Relaxed point defects in Sr2CaTi3O9 (P4/mmm)

Each is one defect in a periodic cell, named by the atoms that it adds and removes. Nearby atoms may have rearranged, and its site needn't be the most stable one. Unless it was free, the lattice is the bulk crystal's, which may come from another functional.

One interstitial Ca atom (Ca9O72Sr16Ti24, charge +2), loosely relaxed in r2SCAN:
121
Lattice="7.7783 7.7783 0 -7.7783 7.7783 0 0 0 11.6635" pbc="T T T"
O -0.077 1.566 1.589
O -0.077 13.992 1.589
O -0.009 6.144 1.812
O -0.009 9.418 1.809
O -1.62 11.675 1.849
Ti -1.953 1.998 1.942
O -1.618 3.885 1.852
O 1.58 3.878 1.878
Ti -1.837 5.846 1.904
Ti 2.009 5.788 1.924
O -5.459 7.781 1.909
O -2.236 7.78 1.931
O 2.196 7.782 1.921
O 5.401 7.782 1.899
Ti -1.839 9.704 1.904
Ti 2.011 9.763 1.924
O 1.581 11.683 1.88
Ti -1.95 13.557 1.938
O -3.879 5.477 2.045
O 3.852 5.47 2.035
Ti -5.672 5.754 1.959
Ti -5.671 9.799 1.96
O -3.879 10.084 2.043
O 3.853 10.093 2.034
Sr -7.742 7.779 3.773
O -1.863 1.946 3.854
O 1.853 1.941 3.858
Sr 0.028 3.909 3.92
O -1.888 5.825 3.869
O 1.89 5.828 3.876
Sr -3.821 7.778 3.903
Sr 0.054 7.779 3.868
Sr 3.891 7.779 3.891
O -1.887 9.735 3.868
O 1.889 9.734 3.877
Sr 0.029 11.647 3.92
O -1.864 13.614 3.852
O 1.853 13.619 3.857
Sr -3.838 3.889 3.986
Sr -3.838 11.666 3.988
Ti -1.872 1.927 5.826
O 0.005 2.07 5.828
O -2.033 3.885 5.828
O 2.058 3.883 5.828
O 0.009 5.732 5.828
Ti -5.822 5.85 5.828
Ti -1.878 5.84 5.828
Ti 1.974 5.835 5.828
O -3.898 5.941 5.828
O 3.908 5.936 5.827
O -5.959 7.78 5.826
O -1.839 7.78 5.829
O 1.858 7.779 5.828
O 5.962 7.779 5.828
O -3.898 9.616 5.828
O 3.908 9.623 5.827
Ti -5.821 9.706 5.828
Ti -1.879 9.717 5.828
Ti 1.974 9.72 5.828
O 0.009 9.827 5.83
O -2.033 11.674 5.828
O 2.06 11.677 5.828
O 0.005 13.489 5.828
Ti -1.872 13.629 5.826
Sr -3.84 3.889 7.67
Sr 0.03 3.91 7.737
Sr 0.03 11.648 7.738
Sr -3.839 11.667 7.67
O -1.863 1.946 7.802
O 1.853 1.94 7.799
O -1.889 5.824 7.789
O 1.891 5.827 7.781
Sr -3.823 7.778 7.754
Sr 0.055 7.777 7.79
Sr 3.889 7.778 7.762
O -1.888 9.736 7.789
O 1.89 9.733 7.781
O -1.865 13.613 7.803
O 1.853 13.62 7.8
Sr -7.738 7.777 7.879
O -3.88 5.477 9.613
O 3.851 5.469 9.623
O -3.88 10.084 9.615
O 3.853 10.093 9.623
Ti -1.953 2 9.712
Ti -5.674 5.753 9.698
Ti 2.007 5.786 9.732
O -5.458 7.782 9.749
O -2.238 7.78 9.726
O 2.198 7.782 9.738
Ti -5.672 9.799 9.697
Ti 2.01 9.762 9.732
Ti -1.95 13.555 9.715
O -1.617 3.886 9.804
O 1.579 3.878 9.777
Ti -1.837 5.847 9.753
O -0.009 6.145 9.845
O 5.403 7.782 9.757
O -0.009 9.418 9.847
Ti -1.839 9.705 9.754
O -1.619 11.674 9.808
O 1.581 11.682 9.777
O -0.077 1.564 10.066
O -0.077 13.994 10.066
Ca 0.058 3.597 11.66
Ca -3.764 3.917 11.659
O -5.578 5.764 11.66
O -2.161 5.85 11.66
O 5.488 5.794 11.66
O 2.066 5.892 11.66
Ca -6.593 7.777 11.661
Ca -3.582 7.775 11.661
Ca 0.269 7.777 11.66
Ca 3.653 7.774 11.661
Ca 6.562 7.779 11.659
O -2.164 9.706 11.661
O 2.07 9.675 11.66
O -5.582 9.796 11.66
O 5.497 9.77 11.66
Ca -3.758 11.636 11.66
Ca 0.062 11.95 11.659

O in place of one Sr atom (Ca8O73Sr15Ti24, charge -2), loosely relaxed in r2SCAN:
120
Lattice="7.7783 7.7783 0 -7.7783 7.7783 0 0 0 11.6635" pbc="T T T"
Ca 0.18 4.031 0.008
Ca -3.757 4.075 0.023
O 1.685 5.958 0.005
Ca -3.714 7.89 0.019
Ca 0.132 7.925 0.024
O 2.08 9.448 0.008
O -5.678 9.467 -0.001
Ca -3.735 11.747 0.007
O 1.735 13.724 0.001
O 6.066 7.667 1.312
O -0.01 2.262 1.645
O 2.217 3.865 1.734
O 3.873 6.092 1.74
O -0.01 9.968 1.745
O 2.229 11.61 1.74
O -3.918 6.1 1.755
O -1.681 7.734 1.761
Ti -1.805 13.673 1.83
Ti -1.854 1.946 1.875
Ti -1.862 5.807 1.911
Ti 2.006 5.901 1.896
Ti -5.841 5.974 1.92
Ti -5.768 9.725 1.897
Ti 2.064 9.747 1.898
Ti -1.896 9.79 1.901
O 0.006 13.245 1.949
O -2.262 3.877 1.959
O -0.01 5.517 2.026
O 1.645 7.747 2.037
O -6.116 7.775 2.009
O -3.907 9.409 2.018
O -2.245 11.616 2.02
O 3.904 9.394 2.07
O 6.209 8.658 3.443
O 5.74 5.841 3.842
O 1.936 2.069 3.879
Sr 0.054 3.868 3.9
O 2.013 5.742 3.872
O -2.014 5.841 3.879
Sr -3.904 7.745 3.882
Sr 3.875 7.719 3.917
Sr -0.02 7.758 3.891
O -1.881 9.636 3.869
O 1.886 9.772 3.881
Sr -3.879 11.649 3.883
Sr -0.001 11.67 3.872
Sr 3.871 11.668 3.868
O 2.039 13.48 3.872
O -1.882 2.21 3.974
Ti 5.874 5.88 5.73
O -3.904 5.682 5.836
O 3.883 5.69 5.825
Ti -1.958 5.818 5.839
Ti 1.977 5.788 5.829
O -0.01 5.918 5.826
O -2.09 7.75 5.812
O -0.009 9.566 5.829
Ti -5.868 9.671 5.761
Ti -1.931 9.705 5.819
Ti 1.952 9.728 5.821
O -3.899 9.804 5.84
O -1.851 11.641 5.827
O 1.801 11.646 5.846
Ti 1.926 13.614 5.768
O -0.005 1.84 5.916
O -1.853 3.867 5.922
O 1.81 3.871 5.862
O -5.691 7.754 5.898
O 2.041 7.752 5.851
O 5.636 7.77 5.907
O 3.876 9.816 5.868
O -0.012 13.652 5.905
Ti -1.887 1.897 5.981
Sr -0.002 7.763 7.746
Sr -3.888 11.655 7.716
Sr -0.011 11.652 7.742
Sr 0.008 15.508 7.749
O 1.891 2.005 7.823
Sr 0.034 3.862 7.78
O 2.016 5.756 7.811
O -2.003 5.917 7.802
O 5.758 5.872 7.815
Sr 3.885 7.713 7.779
Sr -3.878 7.752 7.754
O -1.869 9.617 7.793
O 5.903 9.632 7.848
O 1.857 9.778 7.811
Sr 3.862 11.673 7.76
O 2.019 13.526 7.814
O -2.258 3.871 9.636
O -0.003 5.502 9.65
O -6.149 7.755 9.646
O 3.872 9.389 9.633
O -2.275 11.613 9.604
Ti -5.777 5.904 9.741
O 1.622 7.754 9.651
O -3.889 9.381 9.654
Ti -5.719 9.744 9.732
O 0 13.284 9.656
Ti -1.851 13.62 9.742
Ti -1.901 2.029 9.826
Ti -1.84 5.866 9.759
Ti 1.994 5.906 9.767
Ti 2.04 9.74 9.752
Ti -1.889 9.792 9.753
O 2.224 3.86 9.936
O -3.897 6.11 9.923
O 3.864 6.107 9.943
O -1.638 7.747 9.916
O 6.108 7.731 9.936
O -0.014 10.002 9.94
O 2.236 11.632 9.941
O -0.026 2.215 9.965
Ca -7.586 7.924 11.619
O -1.833 13.189 11.632
O -1.817 5.613 11.653
Ca 4.051 7.891 11.655
O -2.182 9.802 11.659
O 5.521 9.87 11.656
Ca 0.198 11.787 11.661

O in place of one Ca atom (Ca7O73Sr16Ti24, charge -2), loosely relaxed in r2SCAN:
120
Lattice="7.7783 7.7783 0 -7.7783 7.7783 0 0 0 11.6635" pbc="T T T"
Ca 3.743 3.933 0.002
O 6.021 6.629 -0.001
Ca -4.052 7.89 0
Ca 3.727 7.858 0
Ca 0.157 11.716 -0.001
Ca 3.813 11.714 0
O -2.182 3.92 1.739
O 0.049 9.979 1.745
O 0.018 2.281 1.833
O -3.85 6.127 1.782
O 3.951 6.094 1.771
O 1.728 7.767 1.761
Ti 1.858 1.978 1.885
Ti 1.88 5.821 1.901
Ti -1.992 5.873 1.886
Ti 5.823 5.899 1.927
O -5.993 7.791 1.936
O -1.625 7.794 1.909
Ti 5.812 9.651 1.892
Ti -2.026 9.766 1.921
Ti 1.935 9.771 1.912
O 2.217 11.675 1.95
O 0.013 13.338 1.934
Ti 1.859 13.686 1.885
O 2.274 3.882 1.968
O 0.049 5.554 2.007
O -3.861 9.448 1.995
O 3.909 9.486 2.021
O -2.17 11.639 2.098
O 6.031 7.827 2.236
Sr -3.868 3.872 3.833
Sr -0.031 11.647 3.849
O 1.91 1.946 3.877
O -1.885 2.11 3.893
Sr -0.007 3.884 3.891
Sr 3.872 3.873 3.906
O -5.784 5.845 3.868
O -1.976 5.818 3.855
O 2.043 5.894 3.868
Sr -7.752 7.785 3.918
Sr -3.903 7.768 3.87
Sr -0.006 7.764 3.85
Sr 3.917 7.769 3.875
O -1.843 9.66 3.895
O 1.89 9.684 3.863
O -1.948 13.595 3.882
O 0.029 1.792 5.829
Ti 1.928 1.931 5.833
Ti -1.962 1.968 5.831
O -1.72 3.932 5.832
O 1.818 3.911 5.829
O -3.878 5.629 5.829
O 3.931 5.673 5.831
Ti -1.978 5.819 5.832
Ti 1.938 5.852 5.832
O 0.036 6.019 5.833
O -5.647 7.776 5.828
O -2.112 7.752 5.83
O 2.173 7.786 5.829
O 5.708 7.807 5.83
O 0.028 9.51 5.829
Ti -1.942 9.688 5.832
Ti 1.917 9.7 5.832
O -3.864 9.876 5.828
O 3.901 9.914 5.827
O -1.747 11.653 5.831
O 1.769 11.653 5.827
Ti -1.954 13.589 5.83
Ti 1.94 13.578 5.832
O 0.026 13.775 5.831
Sr -7.748 7.789 7.746
O 1.914 1.947 7.78
O -1.888 2.105 7.763
Sr -3.866 3.872 7.826
Sr -0.008 3.88 7.775
Sr 3.872 3.873 7.754
O -5.784 5.841 7.788
O -1.974 5.82 7.803
O 2.04 5.89 7.789
Sr -3.905 7.768 7.791
Sr -0.001 7.77 7.818
Sr 3.911 7.768 7.787
O -1.846 9.657 7.763
O 1.895 9.685 7.794
Sr -0.03 11.644 7.813
O -1.947 13.596 7.777
O 6.028 7.826 9.423
O 3.909 9.489 9.638
O -2.17 11.638 9.559
O 2.276 3.88 9.693
O 0.049 5.554 9.651
Ti 5.823 5.904 9.735
O -5.987 7.79 9.72
O -1.628 7.791 9.748
O -3.859 9.448 9.668
Ti -2.024 9.768 9.74
O 2.216 11.674 9.708
O 0.013 13.34 9.721
Ti 1.859 1.98 9.777
O 0.019 2.276 9.827
Ti 1.879 5.822 9.763
Ti -1.99 5.874 9.778
Ti 5.813 9.654 9.774
Ti 1.935 9.773 9.75
Ti 1.859 13.687 9.776
O -2.182 3.917 9.919
O -3.848 6.122 9.876
O 3.951 6.093 9.888
O 1.73 7.766 9.898
O 0.048 9.979 9.915
Ca -0.235 3.954 11.662
O 1.905 5.651 11.661
O -1.671 5.938 11.662
Ca -0.122 7.931 11.662
O 5.67 9.566 11.662
O -5.593 9.798 11.661
O -2.066 9.768 11.661
O 2.184 9.823 11.66
O -1.909 12.95 11.66
O 1.974 13.461 11.66

O in place of one Ca atom (Ca7O73Sr16Ti24, charge +1, atomic moments summing to 0.9 μB), loosely relaxed in r2SCAN:
120
Lattice="7.7783 7.7783 0 -7.7783 7.7783 0 0 0 11.6635" pbc="T T T"
Ca -0.042 3.985 0.046
O 1.854 5.72 0.004
Ca -0.099 7.78 0.019
O 5.633 9.745 0.008
O -5.646 9.781 0.001
O 2.128 9.801 0.012
Ca 0.127 11.623 0.006
Ca 3.772 11.693 0.023
O 1.911 13.452 0.006
Ca 3.706 3.825 0.058
O -1.669 11.704 1.602
O 3.981 5.614 1.676
O -3.86 5.602 1.813
O 2.21 7.764 1.835
O 0.036 9.498 1.812
O 0.008 1.822 1.948
Ti 1.84 1.918 1.88
O -1.694 3.892 1.859
Ti -2.01 5.844 1.895
Ti 1.899 5.855 1.901
O -5.543 7.769 1.898
Ti 1.916 9.743 1.916
Ti 5.792 9.733 1.87
Ti -2.001 9.761 1.859
Ti 1.856 13.672 1.883
O 1.796 3.879 1.961
Ti 5.811 5.859 2.028
O 0.046 6.045 2.001
O -2.118 7.769 2.034
O 3.907 9.924 2.038
O -3.848 9.957 1.964
O 1.768 11.648 1.978
O 5.638 7.762 2.081
O 0.019 13.737 2.129
Sr -0.045 3.898 3.847
Sr -0.032 0.051 3.864
O -1.921 2.017 3.923
Sr 3.787 3.859 3.868
O -1.977 5.741 3.898
O -5.728 5.862 3.89
O 2.081 5.859 3.87
Sr -3.916 7.802 3.876
Sr -0.067 7.802 3.856
Sr 3.833 7.843 3.887
O -5.83 9.661 3.885
O 1.905 9.656 3.889
O -1.879 9.858 3.865
Sr -0.005 11.675 3.858
Sr 3.854 11.693 3.856
O -2.056 13.439 3.866
O 0.007 1.875 5.832
Ti 1.902 1.937 5.805
O 1.909 3.881 5.809
Ti -1.984 5.828 5.818
Ti 1.925 5.839 5.808
Ti 5.781 5.813 5.807
O 0.024 5.87 5.806
O 5.798 7.739 5.756
O -1.972 7.784 5.79
Ti -1.961 9.737 5.809
O 0.011 9.658 5.84
Ti 1.911 9.708 5.808
Ti 5.811 9.728 5.804
O -3.875 9.761 5.834
O 1.91 11.649 5.806
O -0.003 13.649 5.788
Ti 1.919 13.614 5.791
O -3.878 5.78 5.866
O 3.908 5.754 5.883
O -5.785 7.77 5.884
O 2.014 7.764 5.854
O 3.895 9.752 5.872
O -1.865 11.671 5.932
O -1.884 3.866 5.96
Sr -0.008 3.885 7.728
Sr -7.734 7.772 7.69
Sr -3.959 7.759 7.748
Sr 0.004 7.755 7.727
Sr 3.826 7.777 7.737
Sr -3.978 11.568 7.721
Sr 0.045 11.597 7.715
Sr 3.833 11.687 7.721
O 1.901 1.967 7.798
O 2.004 5.837 7.804
O -1.953 5.869 7.805
O 5.817 5.893 7.828
O -1.892 9.741 7.814
O 1.911 9.695 7.801
O 1.951 13.567 7.796
O 5.92 9.548 7.867
Ti -2.015 13.402 9.624
O -2.294 3.906 9.747
O 2.31 3.883 9.743
O 0.029 5.485 9.694
Ti 1.863 5.796 9.747
Ti -2.003 5.901 9.735
O -6.047 7.763 9.694
O -1.555 7.762 9.704
O 3.945 9.348 9.684
O -3.854 9.391 9.69
Ti -2.009 9.624 9.74
Ti 1.909 9.741 9.737
O 2.295 11.643 9.732
O -0.008 13.189 9.695
Ti 1.832 1.939 9.767
Ti -2.009 2.103 9.754
O 0.007 2.352 9.843
Ti 1.845 13.634 9.752
O -3.854 6.16 9.853
O 4.008 6.177 9.917
O 1.676 7.76 9.858
O 0.036 10.023 9.863
O -2.281 11.643 9.936
O 6.383 7.723 9.985
O 6.789 7.472 11.277
O 6.233 6.255 11.602
Ca 3.696 7.874 11.644
O -1.751 5.885 11.659
Ca -4.037 7.849 11.655
O -2.013 9.488 11.656

O in place of one Ti atom (Ca8O73Sr16Ti23, charge -2), relaxed in r2SCAN:
120
Lattice="7.7783 7.7783 0 -7.7783 7.7783 0 0 0 11.6635" pbc="T T T"
O 1.347 2.253 0.028
Ca 0.005 7.879 0.034
O -2.051 13.419 0
Ca -3.849 7.815 0.076
Ca 0.013 11.751 0.051
Ca 0.142 0.224 0.249
O 2.092 2.865 1.101
O 1.274 3.942 1.619
O -5.564 7.615 1.634
O 0.025 6.09 1.847
O -2.167 7.699 1.802
O 5.379 7.694 1.817
O -3.615 9.875 1.821
O 3.812 10.012 1.781
O -0.048 13.928 1.832
O 3.857 5.324 1.942
O -3.898 5.493 1.924
Ti -1.923 5.84 1.896
Ti -5.794 5.857 1.891
Ti 2.011 5.893 1.864
Ti 5.841 5.858 1.918
O 2.308 7.719 1.916
Ti 5.837 9.718 1.916
Ti -1.844 9.791 1.9
Ti 1.916 9.787 1.931
O -1.715 3.859 1.976
O 0.086 9.245 2
O 1.556 11.611 2.01
O -1.52 11.652 1.984
O -0.228 1.528 2.119
Sr -3.992 7.966 3.645
Sr 0.051 3.734 3.788
O 1.952 5.675 3.852
O -1.959 5.845 3.879
O 5.821 5.845 3.872
O -5.822 5.886 3.876
Sr 0.001 7.731 3.906
Sr -7.718 7.778 3.911
Sr 3.89 7.778 3.921
O -1.858 9.665 3.915
O 1.984 9.704 3.909
O 5.682 9.694 3.925
Sr -3.89 11.558 3.852
Sr 3.894 11.654 3.862
O 1.959 1.998 3.998
Sr 0.01 11.675 3.971
Ti 1.952 1.957 5.778
O -0.001 5.701 5.792
Ti 1.92 5.803 5.808
Ti -5.824 5.873 5.834
Ti -1.949 5.855 5.778
Ti 5.838 5.856 5.841
O 1.857 7.733 5.77
O 5.932 7.762 5.838
O -3.863 9.604 5.804
Ti -1.96 9.707 5.828
Ti 1.951 9.72 5.845
Ti 5.808 9.727 5.825
O 0.015 13.519 5.802
O -0.012 2.017 5.915
O -2.036 3.875 5.872
O -3.883 5.905 5.886
O 3.897 5.897 5.859
O -5.922 7.773 5.879
O -1.811 7.751 5.878
O 3.878 9.616 5.866
O 0.012 9.796 5.937
O -2.007 11.647 5.852
O 2.03 11.668 5.863
O 2.043 3.873 5.978
Sr 0.006 0.059 7.824
Sr -3.887 3.916 7.75
Sr -0.039 3.933 7.753
Sr 3.908 3.952 7.752
O -1.891 5.84 7.817
O -5.872 5.897 7.826
O 1.889 5.871 7.793
Sr -3.884 7.786 7.76
Sr 0.002 7.828 7.796
Sr 3.855 7.789 7.758
O -2.082 9.647 7.832
O 2.038 9.626 7.784
O 5.743 9.64 7.814
Sr 0.009 11.729 7.765
O -1.863 13.625 7.79
O -5.673 9.628 7.891
O 0.019 2.178 9.6
O 0.014 9.97 9.554
Ti 1.955 2.039 9.717
O -2.198 3.85 9.734
O 2.298 3.897 9.739
Ti -1.991 5.895 9.734
Ti 1.907 5.874 9.749
O 3.933 6.125 9.658
Ti 5.796 9.72 9.745
Ti 1.92 9.777 9.741
O -2.212 11.642 9.696
O 2.271 11.618 9.654
O 0.025 5.538 9.843
Ti 5.824 5.901 9.776
O -3.878 6.106 9.755
O 1.661 7.765 9.798
Ti -1.934 9.791 9.768
O 0.017 13.291 9.806
Ti 1.892 13.66 9.805
O 6.166 7.748 9.868
O -1.665 7.756 9.865
O 3.9 9.393 9.875
O -6.063 7.768 10.027
O -3.898 9.495 10.117
Ca -3.904 3.923 11.644
Ca -0.324 3.914 11.556
O 2.172 5.89 11.636
Ca 3.828 7.793 11.65
O -1.578 9.807 11.648
O 1.766 9.75 11.647
Ca -3.796 11.699 11.626
O -1.828 1.985 11.66
O -2.017 5.664 11.662
O 1.985 13.252 11.652

O in place of one Ti atom (Ca8O73Sr16Ti23, charge -4), loosely relaxed in r2SCAN:
120
Lattice="7.7783 7.7783 0 -7.7783 7.7783 0 0 0 11.6635" pbc="T T T"
O -1.776 5.935 0.003
Ca 3.885 11.497 0.006
Ca -0.019 11.711 0.03
O -1.693 13.569 0.005
Ca 3.769 7.8 0.053
Ca -3.862 7.586 0.191
Ca -0.066 15.487 0.241
Ca 3.718 3.738 0.276
O 1.638 4.096 1.596
O -3.846 5.468 1.719
O 3.923 5.52 1.824
O 5.46 7.752 1.801
O 0.037 9.389 1.804
O 1.63 11.635 1.822
O -1.584 3.922 1.868
Ti -1.933 5.777 1.911
Ti -5.865 5.875 1.939
Ti 1.875 5.856 1.884
O -5.468 7.604 1.909
Ti -2.002 9.718 1.931
Ti 1.935 9.706 1.918
Ti 5.843 9.665 1.916
O 3.866 10.07 1.897
O -1.557 11.684 1.874
O 0.002 6.231 1.967
O -2.248 7.771 1.959
O 2.315 7.823 2.044
Ti -1.973 13.558 1.954
O -0.197 1.578 2.086
O -3.718 10.092 2.11
O -0.011 13.929 2.06
Sr 0.177 3.672 3.657
Sr -3.982 7.94 3.823
Sr 3.882 11.665 3.847
Sr 3.84 3.867 3.925
O -5.778 5.8 3.901
O -1.96 5.778 3.873
O 1.957 5.772 3.878
O 5.787 5.803 3.879
Sr -7.66 7.815 3.92
Sr -0.01 7.814 3.875
Sr 3.902 7.782 3.911
O -1.827 9.762 3.925
O 1.938 9.764 3.893
O 5.696 9.782 3.908
Sr 0.009 11.683 3.873
O -5.788 9.726 4.066
O -0.033 2.086 5.826
Ti -1.993 5.819 5.782
Ti 1.908 5.791 5.82
O -3.866 6.016 5.786
O 3.889 5.997 5.819
O -1.781 7.783 5.796
O 5.999 7.784 5.755
Ti 1.923 9.724 5.833
Ti 5.806 9.714 5.819
O 0.04 9.893 5.815
O 2.139 11.675 5.807
Ti 1.921 1.935 5.86
O -2.109 3.901 5.919
O 2.093 3.919 5.858
O 0.003 5.724 5.87
Ti 5.783 5.84 5.874
O 1.81 7.78 5.869
O -3.841 9.611 5.949
O 3.87 9.561 5.891
Ti -1.939 9.704 5.858
O -2.066 11.696 5.905
O 0.023 13.479 5.869
Ti 1.948 13.571 5.868
O -5.954 7.773 5.979
Sr -0.057 3.889 7.726
O 1.874 2.128 7.841
Sr 3.841 3.842 7.836
O -5.686 5.723 7.792
O 2.026 5.766 7.827
O -1.998 5.899 7.812
O 5.767 5.961 7.793
Sr -3.935 7.724 7.786
Sr -0.048 7.721 7.757
Sr 3.807 7.762 7.815
Sr 7.723 7.762 7.802
O -1.731 9.703 7.779
O 5.788 9.655 7.784
O 1.906 9.844 7.802
Sr -0.041 11.632 7.795
Sr 3.867 11.593 7.819
O -3.818 9.564 9.436
O -0.069 2.305 9.614
O -6.037 7.797 9.587
O 1.674 7.825 9.575
O 0.03 13.376 9.58
O 0.022 5.562 9.721
O -2.146 11.713 9.694
O -2.241 3.944 9.783
Ti -2.011 5.819 9.757
Ti 1.895 5.796 9.789
Ti 5.785 5.809 9.812
O -1.621 7.821 9.778
O 3.907 9.469 9.753
Ti -5.869 9.668 9.762
Ti -2.004 9.689 9.757
Ti 1.884 9.693 9.765
Ti 5.852 9.654 9.754
Ti 1.884 13.578 9.781
O -3.872 6.158 9.918
O 3.932 6.16 9.879
O 6.174 7.804 9.875
O 0.031 10.062 9.92
O 2.265 11.693 9.889
O 2.222 3.946 10.032
O 1.253 1.819 11.604
Ca -0.062 3.825 11.601
O 1.885 6.245 11.641
O -5.103 9.499 11.558
O -2.112 9.738 11.649
O 1.699 13.691 11.642
O -1.929 2.049 11.66
Ca -0.039 7.769 11.661
O 2.063 9.568 11.655

O in place of one Ti atom (Ca8O73Sr16Ti23, charge -1, atomic moments summing to 0.9 μB), loosely relaxed in r2SCAN:
120
Lattice="7.7783 7.7783 0 -7.7783 7.7783 0 0 0 11.6635" pbc="T T T"
O -2.015 5.665 0.003
O 2.117 5.794 0.005
Ca -3.857 7.778 0.038
Ca -0.018 7.888 0.039
Ca 0.007 11.751 0.041
O -1.985 13.417 0
O 1.369 2.233 0.114
Ca 0.056 0.152 0.215
O 2.102 2.966 0.998
O -5.55 7.623 1.626
O 1.291 3.838 1.677
O -2.164 7.703 1.795
O 5.382 7.693 1.809
O 3.819 10.018 1.816
O 3.867 5.337 1.925
O -3.887 5.488 1.936
Ti -1.96 5.836 1.91
Ti -5.821 5.875 1.886
Ti 1.998 5.946 1.883
Ti 5.822 5.851 1.919
O 0.044 6.066 1.851
O 2.322 7.726 1.92
Ti 5.833 9.722 1.918
Ti -1.868 9.789 1.89
Ti 1.91 9.808 1.925
O -3.65 9.906 1.854
O -0.036 13.929 1.852
O -1.681 3.855 1.977
O 0.081 9.255 1.995
O -1.525 11.649 1.99
O 1.556 11.617 2.006
O -0.222 1.508 2.069
Sr -4.002 7.976 3.639
O 1.946 5.655 3.845
Sr -0.001 3.772 3.868
O -1.933 5.841 3.882
O 5.83 5.843 3.874
O -5.828 5.881 3.876
Sr -0.019 7.747 3.915
Sr -7.729 7.795 3.905
Sr 3.902 7.795 3.935
O -1.863 9.67 3.916
O 1.985 9.704 3.906
O 5.708 9.69 3.918
Sr -3.886 11.583 3.86
Sr 3.878 11.663 3.881
O 1.943 2.026 3.977
Sr 0.011 11.678 3.971
Ti 1.949 1.96 5.753
O 0.007 5.732 5.812
Ti 1.922 5.806 5.816
Ti -5.83 5.873 5.827
Ti -1.957 5.857 5.787
O 3.898 5.872 5.849
Ti 5.833 5.854 5.83
O 1.886 7.731 5.77
O 5.909 7.764 5.841
O -3.862 9.643 5.806
Ti -1.959 9.708 5.824
Ti 1.943 9.722 5.838
Ti 5.81 9.722 5.832
O 0.013 13.546 5.82
O -0.005 1.995 5.917
O -1.996 3.874 5.859
O -3.879 5.876 5.871
O -5.889 7.776 5.855
O -1.84 7.754 5.881
O 3.888 9.646 5.877
O 0.014 9.771 5.935
O -1.979 11.652 5.862
O 2.008 11.667 5.88
O 2.015 3.874 5.994
Sr -3.891 3.911 7.738
Sr 3.907 3.948 7.742
Sr -3.869 7.774 7.725
Sr -0.004 0.039 7.797
Sr -0.044 3.931 7.752
O -1.911 5.834 7.817
O -5.853 5.917 7.83
O 1.922 5.872 7.811
Sr -0.004 7.817 7.796
Sr 3.858 7.778 7.762
O -2.071 9.649 7.837
O 2.025 9.6 7.785
O 5.785 9.651 7.818
Sr 0.005 11.722 7.76
O -1.889 13.64 7.795
O -5.681 9.599 7.879
O 0.02 9.969 9.571
O 2.274 11.615 9.641
Ti 1.965 1.998 9.671
O 0.046 2.204 9.657
O -2.203 3.85 9.732
Ti -1.99 5.89 9.733
O 3.938 6.118 9.723
Ti 5.789 9.718 9.745
Ti 1.915 9.773 9.736
O -2.205 11.643 9.682
O 2.302 3.859 9.759
O 0.021 5.523 9.815
Ti -5.87 5.876 9.796
Ti 1.906 5.859 9.76
Ti 5.844 5.902 9.762
O -3.877 6.125 9.751
O 1.664 7.742 9.839
O 3.909 9.384 9.847
Ti -1.94 9.778 9.762
O 0.031 13.297 9.781
O -1.655 7.754 9.864
O 6.182 7.752 9.869
O -6.077 7.776 10.052
O -3.888 9.479 10.097
Ca -0.365 3.944 11.536
Ca 3.821 7.816 11.639
O 1.804 9.756 11.648
Ca 3.85 11.694 11.649
Ca -3.724 11.776 11.559
O -1.853 2.001 11.659
O -1.603 9.819 11.653
O 1.984 13.251 11.653
